Computed properties of Sc2AuGe3 (P3m1)

This crystal was derived from Sc2AuGa3 (P3m1; itself a constructed crystal) by replacing Ga by Ge.

How was it computed?
The geometry is from PBEsol (VASP, 500 eV cutoff) under symmetry constraints. Values from the machine-learned potential PET-MAD-S 1.6 and r2SCAN (GPAW) follow a separate relaxation.

Computing times, on virtual CPUs of a shared Intel Xeon server
Method | k-points | One run
PBEsol (VASP) | 10×10×6 | not given
r2SCAN (GPAW) | 10×10×6 | 6.8 min on 8 CPUs
PET-MAD-S 1.6 | n/a | under 1 s on 1 CPU
One run is the wall time to compute the 6-atom cell from scratch, at fixed geometry with those k-points, plus any analysis of its bands, orbitals and charges, which differs between methods.

A machine-learned potential finds that this structure, once disturbed, distorts and gains at least 26 meV per atom. The density of states is a broadened average over interpolated bands, and can be 20% or more from the value at the Fermi level itself.

Where are the atoms?
Trigonal, P3m1 (No. 156), with a = 4.442 Å, c = 6.267 Å
Sc 1a (0, 0, 0.984), 1a (0, 0, 0.494)
Ge 1b (1/3, 2/3, 0.746), 1c (2/3, 1/3, 0.277), 1c (2/3, 1/3, 0.739)
Au 1b (1/3, 2/3, 0.195)

What does the calculation predict?
Formation energy (eV/atom): PBEsol gives −0.580, PET-MAD-S 1.6 gives −0.499, r2SCAN gives −0.528
Volume per atom (Å³): PBEsol gives 17.85, PET-MAD-S 1.6 gives 18.48, r2SCAN gives 18.36
Density of states at E_F (states/eV per atom): PBEsol gives 0.50, r2SCAN gives 0.47

It has no band gap in PBEsol, and the states at the Fermi level are mainly Sc d and Ge p.

What is known of its stability?
At 0 K, PET-MAD-S 1.6 finds almost no stiffness against one strain.